Relaxed structures from a DFT study of these cases:
- bis(ethylcyclopentadienyl)ruthenium adsorbed on a full inhibitor layer of pivalic acid (bound by tBuCOOH + NH2* → C5H9O2* + NH3; 3.4 per nm²) on amorphous Si3N4 with 4.3 NH2 and 4.3 NH per nm²
- the reaction [C5H9O2]* + Ru(EtCp)2 → EtCp* + [C5H9O2]Ru(EtCp) (Ru(EtCp)2 = bis(ethylcyclopentadienyl)ruthenium) at a full inhibitor layer of pivalic acid (bound by tBuCOOH + NH2* → C5H9O2* + NH3; 3.4 per nm²) on amorphous Si3N4 with 4.3 NH2 and 4.3 NH per nm²
- the reaction N-H* + Ru(EtCp)2 → N-Ru(EtCp)* + EtCpH (Ru(EtCp)2 = bis(ethylcyclopentadienyl)ruthenium) at a full inhibitor layer of pivalic acid (bound by tBuCOOH + NH2* → C5H9O2* + NH3; 3.4 per nm²) on amorphous Si3N4 with 4.3 NH2 and 4.3 NH per nm²
- bis(ethylcyclopentadienyl)ruthenium adsorbed on a full inhibitor layer of pivalic acid (bound by tBuCOOH + NH2* → C5H9O2* + NH3; 3.4 per nm²), less one molecule per cell, on amorphous Si3N4 with 4.3 NH2 and 4.3 NH per nm²
- the reaction N-H* + Ru(EtCp)2 → N-Ru(EtCp)* + EtCpH (Ru(EtCp)2 = bis(ethylcyclopentadienyl)ruthenium) at a full inhibitor layer of pivalic acid (bound by tBuCOOH + NH2* → C5H9O2* + NH3; 3.4 per nm²), less one molecule per cell, on amorphous Si3N4 with 4.3 NH2 and 4.3 NH per nm²
- the reaction [C5H9O2]* + Ru(EtCp)2 → EtCp* + [C5H9O2]Ru(EtCp) (Ru(EtCp)2 = bis(ethylcyclopentadienyl)ruthenium) at a full inhibitor layer of pivalic acid (bound by tBuCOOH + NH2* → C5H9O2* + NH3; 3.4 per nm²), less one molecule per cell, on amorphous Si3N4 with 4.3 NH2 and 4.3 NH per nm²

They can include metastable forms and reference structures, such as a clean host or a free molecule. Learned potentials proposed many of the starting structures, and made any amorphous part.

A slab (C34H74N42O8RuSi31), relaxed in r2SCAN+rVV10 with the first 39 atoms held:
190
Lattice="10.7284 0 0 0.5929 10.8538 0 0 0 32.5" pbc="T T F"
H 2.188 4.547 6
H 5.754 2.33 6.18
H 10.494 4.261 6.169
H 3.997 7.335 6.398
H 6.981 8.052 6.418
H 3.483 2.948 6.589
H 6.258 10.457 6.727
H 5.228 4.859 6.786
Si 1.007 4.577 6.898
H 1.956 8.568 7.009
H 10.335 1.802 7.179
N 3.734 6.919 7.282
Si 5.192 1.868 7.478
N 3.711 2.662 7.536
N 8.811 6.255 7.483
H 2.967 10.382 7.474
N 5.474 0.144 7.553
H 8.732 0.884 7.606
H 11.187 8.916 7.608
N 0.959 6.191 7.706
Si 7.428 7.49 7.714
N 8.138 0.096 7.828
Si 4.791 5.75 7.882
Si 2.231 7.385 7.867
N 10.335 8.554 8.019
N 1.193 3.546 8.275
Si 10.277 6.88 8.401
N 3.258 10.443 8.433
Si 10.619 2.415 8.501
N 6.178 6.616 8.522
Si 6.697 0.455 8.707
N 6.376 2.136 8.839
Si 2.889 3.427 8.774
Si 9.291 9.658 8.783
Si 8.696 4.95 8.914
N 7.897 8.588 8.904
N 9.094 3.269 8.985
N 3.942 4.813 9.137
N 2.371 7.853 9.543
N 0.558 1.149 9.549
Si 2.277 0.804 9.611
Si 3.484 9.261 9.636
Si 7.489 3.033 9.837
N 9.785 5.975 9.79
N 7.274 4.743 9.894
N 3.082 2.281 10.015
N 4.986 8.642 10.01
Si 6.642 8.922 10.04
Si 6.419 6.2 10.217
N 7.114 10.534 10.338
N 9.66 10.556 10.281
Si 3.929 5.081 10.834
N 3.436 10.571 10.799
Si 10.54 0.277 10.874
Si 1.979 7.062 11.107
N 7.008 7.594 11.117
N 5.005 6.281 11.23
N 2.307 5.329 11.31
N 7.753 2.468 11.466
Si 10.024 5.759 11.452
Si 8.458 10.327 11.475
Si 3.66 2.455 11.644
Si 4.725 7.941 11.62
N 0.977 9.687 11.571
N 4.652 3.799 11.667
N 0.397 7.044 11.747
N 10.505 4.104 11.761
N 3.054 8.008 12.111
N 4.754 1.261 12.196
N 10.494 1.369 12.244
Si 4.387 10.706 12.249
Si 9.42 2.772 12.272
Si 1.41 4.227 12.332
N 8.991 8.839 12.254
Si 10.66 8.574 12.393
Si 6.466 1.684 12.505
N 8.73 6.045 12.546
Si 7.944 7.533 12.527
N 2.213 2.706 12.61
H 4.954 4.109 12.585
N 5.288 9.285 12.591
Si 2.157 9.365 12.8
N 7.441 0.351 12.867
Si 1.271 1.366 13.205
H 8.542 5.3 13.214
N 2.945 10.831 13.292
H 5.481 9.149 13.572
H 7.977 10.674 13.725
N 0.889 8.807 13.829
O 6.289 2.62 13.909
N 9.035 3.29 13.863
O 1.118 4.814 13.896
O 7.083 7.656 13.981
H 8.446 2.701 14.431
H 9.865 3.533 14.392
O 2.977 5.964 14.388
H 1.026 8.093 14.526
C 1.885 5.558 14.707
O 0.656 1.554 14.753
C 5.907 1.989 15.049
H 5.033 4.588 14.961
O 5.753 0.79 15.1
H 4.679 7.945 15.138
C 7.496 8.358 15.074
O 8.567 8.913 15.12
H 9.917 5.597 15.329
H 3.754 3.468 15.448
H 10.414 7.279 15.516
H 4.984 9.677 15.519
H 7.41 4.223 15.698
C 4.667 3.966 15.777
C 1.355 1.347 15.892
C 10.512 6.28 15.939
C 5.084 8.647 15.871
O 2.549 1.496 15.95
H 6.193 6.185 16.035
H 0.688 9.844 15.988
H 9.301 0.994 16.056
C 1.235 5.798 16.07
C 5.712 2.938 16.213
H 0.571 3.744 16.309
H 2.174 7.741 16.308
C 6.53 8.313 16.253
C 7.037 3.631 16.534
H 4.427 4.623 16.615
H 7.791 2.897 16.817
C 1.21 4.462 16.824
C 2.079 6.799 16.847
C 6.585 6.877 16.776
H 4.47 8.556 16.77
H 2.202 4.026 16.928
H 10.077 6.318 16.939
C 1.115 10.172 16.938
H 7.032 10.301 16.945
C 9.786 1.337 16.971
H 9.742 2.427 17.012
H 3.088 6.415 17.005
H 7.608 6.583 17.024
H 2.138 9.802 17.018
C 0.501 0.849 17.054
H 4.358 1.588 17.249
C 7.024 9.281 17.325
C 5.257 2.165 17.448
H 6.885 4.293 17.388
H 5.975 6.796 17.681
H 8.033 9.027 17.651
H 9.221 0.947 17.824
H 6.043 1.487 17.788
H 0.804 4.638 17.824
H 1.62 6.997 17.816
H 11.253 9.74 17.751
H 6.353 9.233 18.186
H 5.053 2.876 18.254
H 9.181 4.665 18.277
H 2.172 0.928 18.438
C 1.137 1.266 18.38
H 1.124 2.349 18.51
H 9.55 7.815 18.786
H 0.575 0.817 19.202
H 7.996 5.551 19.206
C 8.922 4.974 19.298
C 10.19 7.25 19.45
H 7.849 3.146 19.74
C 9.999 5.876 19.817
H 7.108 0.158 19.896
H 1.047 8.734 20.019
H 9.12 9.958 19.997
C 8.679 3.731 20.143
C 0.638 7.737 20.102
H 9.559 3.083 20.156
H 6.968 8.743 20.536
C 8.318 10.422 20.576
C 0.344 5.525 20.698
C 1.183 6.667 20.875
H 8.443 4.003 21.174
H 0.49 4.56 21.159
H 8.182 0.257 21.289
C 7.483 9.359 21.28
H 2.073 6.713 21.484
Ru 9.901 7.148 21.589
H 6.696 9.849 21.866
H 7.095 6.546 22.086
C 8.262 8.454 22.183
C 7.93 7.096 22.498
C 9.429 8.786 22.944
H 9.944 9.735 22.928
C 8.883 6.598 23.438
C 9.812 7.646 23.714
H 8.899 5.606 23.865
H 10.658 7.587 24.382

A slab (C34H74N42O8RuSi31), relaxed in r2SCAN+rVV10 with the first 39 atoms held:
190
Lattice="10.7284 0 0 0.5929 10.8538 0 0 0 32.5" pbc="T T F"
H 2.188 4.547 6
H 5.754 2.33 6.18
H 10.494 4.261 6.169
H 3.997 7.335 6.398
H 6.981 8.052 6.418
H 3.483 2.948 6.589
H 6.258 10.457 6.727
H 5.228 4.859 6.786
Si 1.007 4.577 6.898
H 1.956 8.568 7.009
H 10.335 1.802 7.179
N 3.734 6.919 7.282
Si 5.192 1.868 7.478
N 3.711 2.662 7.536
N 8.811 6.255 7.483
H 2.967 10.382 7.474
N 5.474 0.144 7.553
H 8.732 0.884 7.606
H 11.187 8.916 7.608
N 0.959 6.191 7.706
Si 7.428 7.49 7.714
N 8.138 0.096 7.828
Si 4.791 5.75 7.882
Si 2.231 7.385 7.867
N 10.335 8.554 8.019
N 1.193 3.546 8.275
Si 10.277 6.88 8.401
N 3.258 10.443 8.433
Si 10.619 2.415 8.501
N 6.178 6.616 8.522
Si 6.697 0.455 8.707
N 6.376 2.136 8.839
Si 2.889 3.427 8.774
Si 9.291 9.658 8.783
Si 8.696 4.95 8.914
N 7.897 8.588 8.904
N 9.094 3.269 8.985
N 3.942 4.813 9.137
N 2.371 7.853 9.543
N 0.559 1.149 9.548
Si 2.277 0.804 9.611
Si 3.484 9.261 9.636
Si 7.489 3.033 9.838
N 9.786 5.975 9.789
N 7.274 4.743 9.894
N 3.082 2.281 10.015
N 4.986 8.642 10.01
Si 6.642 8.923 10.039
Si 6.42 6.2 10.216
N 7.115 10.534 10.337
N 9.661 10.556 10.28
Si 3.93 5.08 10.834
N 3.436 10.571 10.799
Si 10.541 0.276 10.874
Si 1.981 7.062 11.108
N 7.007 7.595 11.117
N 5.005 6.281 11.23
N 2.31 5.329 11.316
N 7.753 2.467 11.467
Si 10.024 5.758 11.451
Si 8.459 10.328 11.475
Si 3.661 2.455 11.644
Si 4.727 7.941 11.62
N 0.978 9.686 11.572
N 4.654 3.798 11.666
N 0.399 7.042 11.748
N 10.505 4.104 11.761
N 3.055 8.008 12.112
N 4.754 1.26 12.194
N 10.495 1.368 12.242
N 8.994 8.838 12.248
Si 4.387 10.706 12.249
Si 9.42 2.77 12.27
Si 1.41 4.228 12.334
Si 10.661 8.573 12.392
Si 6.465 1.682 12.508
N 8.73 6.046 12.543
Si 7.946 7.534 12.525
N 2.213 2.708 12.609
H 4.961 4.106 12.583
N 5.289 9.286 12.591
Si 2.157 9.363 12.802
N 7.441 0.35 12.867
Si 1.272 1.366 13.201
H 8.536 5.301 13.211
N 2.945 10.83 13.291
H 5.484 9.152 13.573
H 7.987 10.671 13.726
N 0.886 8.803 13.832
O 6.285 2.618 13.911
N 9.036 3.28 13.864
O 1.108 4.81 13.9
O 7.095 7.658 13.979
H 8.451 2.685 14.43
H 9.866 3.523 14.393
O 2.927 6.005 14.441
H 1.027 8.08 14.519
C 1.838 5.571 14.728
O 0.664 1.548 14.755
C 5.893 1.986 15.048
H 5.069 4.602 14.974
O 5.73 0.788 15.092
H 4.697 7.886 15.109
C 7.485 8.379 15.071
O 8.525 8.991 15.105
H 9.843 5.573 15.308
H 3.765 3.522 15.481
H 10.331 7.258 15.507
H 4.956 9.615 15.533
H 7.443 4.177 15.718
C 4.696 3.992 15.797
C 1.412 1.376 15.867
O 2.602 1.566 15.875
C 10.425 6.257 15.928
C 5.079 8.579 15.862
H 6.297 6.143 15.962
H 0.832 9.823 16.038
H 9.392 0.912 16.138
C 1.15 5.787 16.079
C 5.714 2.931 16.22
C 6.53 8.275 16.25
H 0.548 3.71 16.258
H 2.045 7.745 16.38
C 7.064 3.579 16.547
H 4.491 4.66 16.637
C 6.624 6.829 16.738
H 7.799 2.813 16.798
C 1.135 4.442 16.812
H 4.46 8.447 16.752
H 9.971 6.287 16.922
C 1.957 6.788 16.893
H 2.365 9.863 16.938
C 1.319 10.175 16.949
C 9.891 1.266 17.042
H 2.139 4.041 16.952
H 7.646 6.574 17.026
H 6.96 10.258 17.003
C 0.631 0.85 17.065
H 9.791 2.35 17.104
H 2.968 6.424 17.075
H 4.37 1.536 17.203
C 5.233 2.15 17.442
H 6.945 4.228 17.416
C 6.988 9.227 17.351
H 5.985 6.699 17.614
H 8.005 8.994 17.672
H 6.027 1.507 17.828
H 0.673 4.58 17.793
H 0.827 9.716 17.811
H 9.377 0.833 17.905
H 1.464 6.959 17.852
H 4.955 2.857 18.227
H 6.321 9.121 18.21
H 2.35 0.979 18.388
C 1.307 1.297 18.362
H 1.279 2.381 18.481
H 3.578 8.468 18.729
H 3.745 5.232 19.05
H 0.784 0.848 19.21
C 4.561 5.715 19.569
H 6.075 4.071 19.77
C 3.52 8.111 19.766
C 5.796 5.098 19.946
H 2.543 7.628 19.859
C 4.589 7.087 19.994
H 1.698 5.276 20.306
H 4.519 9.876 20.534
H 2.762 9.983 20.546
H 0.381 4.119 20.559
C 6.595 6.083 20.601
C 5.855 7.302 20.629
C 3.603 9.306 20.705
H 7.586 5.931 21.002
C 1.119 4.745 21.065
H 6.193 8.232 21.062
H 2.503 3.116 21.34
H 0.575 5.488 21.652
Ru 4.743 5.77 21.725
H 3.596 8.98 21.748
C 2.032 3.898 21.943
C 3.104 4.669 22.65
H 1.424 3.378 22.695
H 4.691 3.119 22.941
H 2.251 6.729 22.891
C 4.352 4.131 23.103
C 3.059 6.037 23.074
C 5.068 5.154 23.796
C 4.268 6.336 23.775
H 6.042 5.052 24.249
H 4.529 7.287 24.215

A slab (C34H74N42O8RuSi31), relaxed in r2SCAN+rVV10 with the first 39 atoms held:
190
Lattice="10.7284 0 0 0.5929 10.8538 0 0 0 32.5" pbc="T T F"
H 2.188 4.547 6
H 5.754 2.33 6.18
H 10.494 4.261 6.169
H 3.997 7.335 6.398
H 6.981 8.052 6.418
H 3.483 2.948 6.589
H 6.258 10.457 6.727
H 5.228 4.859 6.786
Si 1.007 4.577 6.898
H 1.956 8.568 7.009
H 10.335 1.802 7.179
N 3.734 6.919 7.282
Si 5.192 1.868 7.478
N 3.711 2.662 7.536
N 8.811 6.255 7.483
H 2.967 10.382 7.474
N 5.474 0.144 7.553
H 8.732 0.884 7.606
H 11.187 8.916 7.608
N 0.959 6.191 7.706
Si 7.428 7.49 7.714
N 8.138 0.096 7.828
Si 4.791 5.75 7.882
Si 2.231 7.385 7.867
N 10.335 8.554 8.019
N 1.193 3.546 8.275
Si 10.277 6.88 8.401
N 3.258 10.443 8.433
Si 10.619 2.415 8.501
N 6.178 6.616 8.522
Si 6.697 0.455 8.707
N 6.376 2.136 8.839
Si 2.889 3.427 8.774
Si 9.291 9.658 8.783
Si 8.696 4.95 8.914
N 7.897 8.588 8.904
N 9.094 3.269 8.985
N 3.942 4.813 9.137
N 2.371 7.853 9.543
Si 2.274 0.804 9.611
N 0.555 1.146 9.55
Si 3.482 9.261 9.635
Si 7.488 3.033 9.839
N 9.788 5.974 9.788
N 7.273 4.742 9.892
N 3.082 2.28 10.014
N 4.984 8.642 10.01
Si 6.639 8.92 10.036
Si 6.419 6.2 10.214
N 7.115 10.532 10.337
N 9.661 10.543 10.286
Si 3.93 5.085 10.834
N 3.43 10.57 10.8
Si 10.537 0.277 10.881
Si 1.978 7.067 11.11
N 7.015 7.591 11.105
N 5.005 6.286 11.229
N 2.31 5.335 11.314
N 7.749 2.47 11.471
Si 10.03 5.759 11.45
Si 8.457 10.313 11.475
Si 3.663 2.458 11.641
Si 4.722 7.943 11.622
N 0.97 9.691 11.592
N 4.655 3.803 11.668
N 10.515 4.106 11.759
N 0.395 7.049 11.751
N 3.051 8.01 12.12
N 4.755 1.263 12.193
N 10.494 1.378 12.243
Si 4.385 10.709 12.248
Si 9.422 2.781 12.271
Si 1.416 4.233 12.337
N 8.981 8.833 12.281
Si 10.655 8.572 12.412
Si 6.468 1.675 12.507
N 8.732 6.035 12.538
Si 7.937 7.514 12.52
N 2.221 2.712 12.609
H 4.94 4.118 12.591
N 5.29 9.291 12.582
Si 2.154 9.367 12.815
N 7.448 0.345 12.861
Si 1.275 1.376 13.204
H 8.541 5.281 13.198
N 2.946 10.837 13.297
H 5.51 9.16 13.559
H 7.953 10.662 13.712
N 9.016 3.326 13.846
N 0.888 8.804 13.85
O 1.122 4.821 13.899
O 7.006 7.598 13.933
O 6.298 2.555 13.953
H 8.366 2.79 14.397
H 9.827 3.567 14.404
O 3.036 5.849 14.444
H 1.013 8.074 14.534
O 0.671 1.591 14.739
C 1.924 5.485 14.747
O 5.76 0.667 15.055
C 5.93 1.866 15.065
H 4.954 4.407 15.1
H 4.623 7.887 15.084
C 7.464 8.158 15.084
H 10.018 5.837 15.223
O 8.6 8.553 15.19
H 10.144 10.609 15.361
H 5.001 9.601 15.482
H 3.742 3.216 15.591
H 7.39 4.109 15.803
H 10.624 7.382 15.823
C 5.046 8.567 15.828
C 1.193 1.181 15.917
H 9.135 1.38 15.919
C 4.643 3.746 15.907
H 6.041 6.049 16.002
C 10.61 6.31 16.009
C 1.281 5.688 16.12
C 9.523 0.411 16.232
O 2.361 1.299 16.184
C 6.465 8.164 16.234
C 5.74 2.748 16.28
H 0.38 3.714 16.256
H 1.465 9.447 16.283
H 2.369 7.525 16.496
C 7.042 3.478 16.621
H 4.411 8.505 16.715
H 2.054 3.753 16.819
C 1.122 4.315 16.784
H 4.399 4.361 16.775
C 6.45 6.723 16.752
C 0.173 0.553 16.866
H 7.83 2.769 16.888
H 7.071 10.114 16.939
H 10.093 6.17 16.96
H 7.457 6.392 17.014
C 2.192 6.563 16.973
H 9.423 10.83 16.958
H 3.164 6.091 17.122
C 1.322 10.017 17.2
H 4.428 1.313 17.254
C 6.981 9.1 17.323
C 5.316 1.901 17.476
H 6.865 4.114 17.489
H 5.822 6.664 17.646
H 7.956 8.779 17.693
H 2.278 10.09 17.722
H 6.12 1.227 17.777
H 0.777 4.469 17.809
H 0.608 9.479 17.828
H 1.729 6.735 17.946
H 10.307 2.333 17.988
C 0.092 1.385 18.154
H 6.273 9.105 18.155
H 5.097 2.564 18.318
H 9.204 4.531 18.412
H 1.088 1.591 18.551
H 9.691 7.711 18.784
H 10.253 0.824 18.901
H 8.018 5.567 19.172
C 8.887 4.938 19.383
C 10.254 7.154 19.519
H 7.316 0.174 19.721
H 7.667 3.213 19.863
C 9.979 5.806 19.924
H 9.238 9.869 19.893
H 1.149 8.581 20.113
C 0.683 7.614 20.219
C 8.487 3.788 20.297
H 6.999 8.841 20.436
C 8.466 10.418 20.435
H 9.32 3.099 20.455
C 10.984 5.441 20.878
H 8.372 0.243 21.13
C 1.134 6.552 21.06
C 7.539 9.452 21.164
H 8.171 4.165 21.272
H 0.34 4.486 21.372
Ru 9.84 7.143 21.646
H 1.996 6.579 21.708
H 6.778 10.024 21.709
H 6.97 6.694 22.029
C 8.233 8.538 22.123
C 7.82 7.206 22.455
C 9.373 8.838 22.937
H 9.918 9.769 22.942
C 8.699 6.691 23.455
C 9.661 7.702 23.753
H 8.634 5.721 23.921
H 10.453 7.63 24.481

A slab (C29H67N43O6RuSi31), relaxed in r2SCAN+rVV10 with the first 39 atoms held:
177
Lattice="10.7284 0 0 0.5929 10.8538 0 0 0 30" pbc="T T F"
H 2.188 4.547 6
H 5.754 2.33 6.18
H 10.494 4.261 6.169
H 3.997 7.335 6.398
H 6.981 8.052 6.418
H 3.483 2.948 6.589
H 6.258 10.457 6.727
H 5.228 4.859 6.786
Si 1.007 4.577 6.898
H 1.956 8.568 7.009
H 10.335 1.802 7.178
N 3.734 6.919 7.282
Si 5.192 1.868 7.478
N 3.711 2.662 7.536
N 8.811 6.255 7.483
H 2.967 10.382 7.474
N 5.474 0.144 7.553
H 8.732 0.884 7.606
H 11.187 8.916 7.608
N 0.959 6.191 7.706
Si 7.428 7.49 7.714
N 8.138 0.096 7.828
Si 4.791 5.75 7.882
Si 2.231 7.385 7.867
N 10.335 8.554 8.019
N 1.193 3.546 8.275
Si 10.277 6.88 8.401
N 3.258 10.443 8.433
Si 10.619 2.415 8.501
N 6.178 6.616 8.522
Si 6.697 0.455 8.707
N 6.376 2.136 8.839
Si 2.889 3.427 8.774
Si 9.291 9.658 8.783
Si 8.696 4.95 8.914
N 7.897 8.588 8.904
N 9.094 3.269 8.985
N 3.942 4.813 9.137
N 2.371 7.853 9.543
Si 2.271 0.799 9.612
N 0.551 1.143 9.553
Si 3.483 9.261 9.634
Si 7.497 3.028 9.845
N 9.803 5.961 9.786
N 7.271 4.739 9.886
N 3.087 2.265 9.998
N 4.979 8.64 10.028
Si 6.638 8.919 10.034
Si 6.418 6.193 10.214
N 7.098 10.532 10.338
N 9.641 10.55 10.299
Si 3.922 5.09 10.83
N 3.434 10.565 10.803
Si 10.529 0.269 10.877
Si 1.961 7.074 11.113
N 7.027 7.588 11.088
N 5.006 6.284 11.238
N 2.3 5.346 11.311
Si 10.034 5.752 11.448
N 7.792 2.465 11.471
Si 8.424 10.357 11.494
Si 3.67 2.448 11.622
N 4.65 3.792 11.61
Si 4.705 7.935 11.633
N 0.97 9.677 11.568
N 10.518 4.118 11.829
N 11.104 7.06 11.757
N 3.036 7.996 12.145
N 4.748 1.261 12.229
N 10.497 1.358 12.253
Si 9.429 2.765 12.288
N 8.957 8.871 12.313
Si 4.392 10.701 12.254
Si 1.438 4.236 12.353
Si 10.632 8.591 12.411
H 5.009 4.067 12.52
N 8.697 6.009 12.482
Si 7.947 7.515 12.489
Si 6.451 1.772 12.573
N 2.217 2.704 12.564
N 5.284 9.267 12.618
Si 2.136 9.369 12.814
N 7.403 0.389 12.894
Si 1.288 1.375 13.171
H 8.612 5.357 13.254
N 2.948 10.826 13.294
H 5.499 9.114 13.596
H 7.886 10.667 13.718
N 0.849 8.856 13.845
N 6.198 2.778 13.915
N 9.054 3.188 13.928
O 1.244 4.829 13.943
O 7.063 7.54 13.932
H 6.876 3.45 14.229
H 5.3 2.837 14.373
H 9.872 3.559 14.4
O 3.404 5.145 14.448
H 8.692 2.43 14.498
H 0.905 8.183 14.591
O 0.782 1.587 14.755
C 2.248 5.078 14.801
H 5.872 5.42 14.958
C 7.746 7.372 15.088
O 8.946 7.52 15.151
H 4.98 7.664 15.467
O 2.786 2.043 15.648
H 7.396 4.85 15.694
C 1.685 1.554 15.756
C 6.493 5.447 15.853
H 7.181 0.874 15.96
H 10.385 5.067 15.952
H 0.665 7.168 16.021
H 2.17 9.767 15.964
H 2.447 7.391 16.055
C 1.791 5.314 16.248
C 6.87 6.891 16.226
H 10.687 10.845 16.174
C 5.617 7.765 16.349
H 0.484 3.562 16.385
C 1.605 6.825 16.458
H 5.878 8.816 16.492
C 0.456 4.637 16.559
H 5.928 4.984 16.664
H 4.707 1.52 16.795
C 6.713 0.523 16.868
C 2.492 10.274 16.874
H 3.579 10.373 16.86
C 10.432 0.602 17.014
C 1.214 0.795 16.986
H 9.891 1.552 16.991
H 3.168 3.8 17.017
H 3.792 5.451 17.05
C 2.901 4.841 17.192
H 5.035 7.448 17.219
C 5.405 0.881 17.317
H 8.567 6.276 17.429
C 7.678 6.901 17.517
H 1.548 7.027 17.531
H 10.933 4.802 17.611
H 2.204 9.663 17.734
H 8.447 3.801 17.776
H 7.999 7.912 17.763
H 8.85 10.035 17.765
C 7.876 10.491 17.833
H 10.161 0.102 17.946
C 1.693 1.511 18.249
H 2.762 1.711 18.199
H 2.563 4.954 18.225
H 7.068 6.518 18.337
H 1.178 2.464 18.39
C 5.176 0.212 18.56
C 8.026 3.403 18.687
Ru 6.874 1.554 18.794
H 5.987 4.335 18.756
C 6.929 10.294 18.89
H 1.493 0.883 19.122
H 4.277 0.263 19.157
C 6.725 3.69 19.208
H 9.666 2.104 19.487
C 8.67 2.505 19.592
H 9.066 8.607 19.729
H 3.875 2.828 19.824
H 6.591 8.438 19.861
C 7.073 9.4 20.082
H 4.155 4.494 20.327
C 6.556 2.97 20.435
C 8.516 9.151 20.501
C 7.764 2.239 20.664
C 4.089 3.464 20.684
H 9.035 10.096 20.677
H 6.511 9.837 20.912
C 5.382 3.03 21.362
H 3.247 3.408 21.376
H 8.557 8.554 21.413
H 7.958 1.607 21.519
H 5.252 2.048 21.826
H 5.616 3.724 22.179

A slab (C29H67N43O6RuSi31), relaxed in r2SCAN+rVV10 with the first 39 atoms held:
177
Lattice="10.7284 0 0 0.5929 10.8538 0 0 0 30" pbc="T T F"
H 2.188 4.547 6
H 5.754 2.33 6.18
H 10.494 4.261 6.169
H 3.997 7.335 6.398
H 6.981 8.052 6.418
H 3.483 2.948 6.589
H 6.258 10.457 6.727
H 5.228 4.859 6.786
Si 1.007 4.577 6.898
H 1.956 8.568 7.009
H 10.335 1.802 7.178
N 3.734 6.919 7.282
Si 5.192 1.868 7.478
N 3.711 2.662 7.536
N 8.811 6.255 7.483
H 2.967 10.382 7.474
N 5.474 0.144 7.553
H 8.732 0.884 7.606
H 11.187 8.916 7.608
N 0.959 6.191 7.706
Si 7.428 7.49 7.714
N 8.138 0.096 7.828
Si 4.791 5.75 7.882
Si 2.231 7.385 7.867
N 10.335 8.554 8.019
N 1.193 3.546 8.275
Si 10.277 6.88 8.401
N 3.258 10.443 8.433
Si 10.619 2.415 8.501
N 6.178 6.616 8.522
Si 6.697 0.455 8.707
N 6.376 2.136 8.839
Si 2.889 3.427 8.774
Si 9.291 9.658 8.783
Si 8.696 4.95 8.914
N 7.897 8.588 8.904
N 9.094 3.269 8.985
N 3.942 4.813 9.137
N 2.371 7.853 9.543
N 0.547 1.138 9.55
Si 2.269 0.798 9.612
Si 3.485 9.261 9.633
Si 7.499 3.028 9.84
N 9.802 5.961 9.786
N 7.271 4.738 9.884
N 3.078 2.266 10.002
N 4.982 8.639 10.028
Si 6.641 8.919 10.036
Si 6.419 6.193 10.214
N 7.097 10.533 10.342
N 9.64 10.543 10.303
Si 3.921 5.091 10.83
N 3.435 10.565 10.804
Si 10.528 0.266 10.877
Si 1.96 7.073 11.113
N 7.033 7.586 11.088
N 5.007 6.284 11.236
N 2.3 5.345 11.313
Si 10.033 5.751 11.447
N 7.802 2.462 11.459
Si 8.422 10.359 11.501
Si 3.666 2.449 11.626
N 4.644 3.791 11.6
Si 4.705 7.934 11.632
N 0.969 9.677 11.574
N 10.521 4.118 11.825
N 11.102 7.06 11.755
N 3.038 7.993 12.144
N 4.75 1.266 12.238
N 10.499 1.357 12.249
Si 9.435 2.763 12.281
N 8.953 8.874 12.33
Si 4.395 10.703 12.254
Si 1.439 4.234 12.357
Si 10.632 8.589 12.416
H 5.044 4.049 12.498
N 8.695 6.006 12.481
Si 7.945 7.512 12.495
Si 6.458 1.788 12.561
N 2.215 2.699 12.579
N 5.286 9.267 12.617
Si 2.139 9.366 12.813
N 7.403 0.403 12.898
Si 1.284 1.368 13.182
H 8.627 5.37 13.268
N 2.951 10.822 13.295
H 5.49 9.107 13.595
H 7.897 10.691 13.729
N 6.205 2.876 13.837
N 0.857 8.842 13.846
N 9.064 3.175 13.926
O 1.245 4.83 13.943
O 7.045 7.531 13.932
H 6.929 3.48 14.192
H 5.338 2.896 14.352
H 9.874 3.572 14.39
H 8.741 2.397 14.49
O 3.411 5.054 14.472
H 0.925 8.159 14.583
O 0.754 1.536 14.764
C 2.251 5.023 14.815
C 7.725 7.418 15.095
O 8.933 7.51 15.14
H 5.904 5.373 15.296
H 4.935 7.601 15.381
H 5.833 0.17 15.745
H 7.267 1.182 15.837
C 1.624 1.383 15.787
O 2.723 1.883 15.774
H 10.919 10.305 15.792
H 7.488 5.003 16.038
H 10.373 5.028 15.965
H 0.683 7.112 16.018
H 2.691 9.644 16.001
C 6.559 5.569 16.147
H 2.463 7.319 16.089
C 1.787 5.247 16.26
C 6.848 7.076 16.282
C 5.531 7.855 16.26
H 5.702 8.935 16.279
C 6.473 0.729 16.434
H 5.17 2.438 16.422
H 0.467 3.505 16.354
C 1.609 6.759 16.474
C 0.445 4.576 16.555
C 10.427 0.007 16.725
H 9.717 0.835 16.715
C 1.126 0.505 16.931
H 3.805 5.304 17.041
C 2.693 10.167 16.959
H 6.935 0.033 17.138
H 3.091 3.691 17.052
H 6.068 5.214 17.054
H 4.945 7.6 17.147
C 5.656 1.79 17.158
C 2.883 4.749 17.205
H 3.71 10.507 17.165
H 8.543 2.571 17.31
H 1.533 6.957 17.546
H 10.928 4.716 17.611
H 8.543 6.761 17.599
C 7.624 7.347 17.568
H 7.893 8.403 17.649
H 10.748 10.201 17.554
H 4.832 1.319 17.703
H 2.386 9.467 17.739
C 7.842 2.948 18.039
C 6.444 2.637 18.103
C 1.245 1.279 18.25
H 2.563 4.903 18.239
H 0.501 2.076 18.315
H 2.24 1.714 18.357
H 7.011 7.075 18.429
H 6.344 9.968 18.91
H 1.076 0.592 19.083
C 8.154 3.86 19.094
C 5.902 3.371 19.208
H 9.071 10.225 19.219
H 9.126 4.279 19.306
H 4.866 3.361 19.514
C 6.953 4.123 19.819
H 4.065 10.076 19.835
Ru 7.415 1.99 19.945
H 4.203 0.828 19.968
C 6.225 10.057 19.994
C 8.727 10.796 20.069
C 4.859 10.649 20.316
H 6.277 9.032 20.384
C 7.377 10.839 20.545
H 6.857 4.773 20.675
H 10.003 0.94 20.803
C 8.943 0.77 20.908
H 4.666 10.646 21.391
C 6.771 0.852 21.687
C 8.097 1.333 21.91
H 5.905 1.102 22.28
H 8.404 2.003 22.698
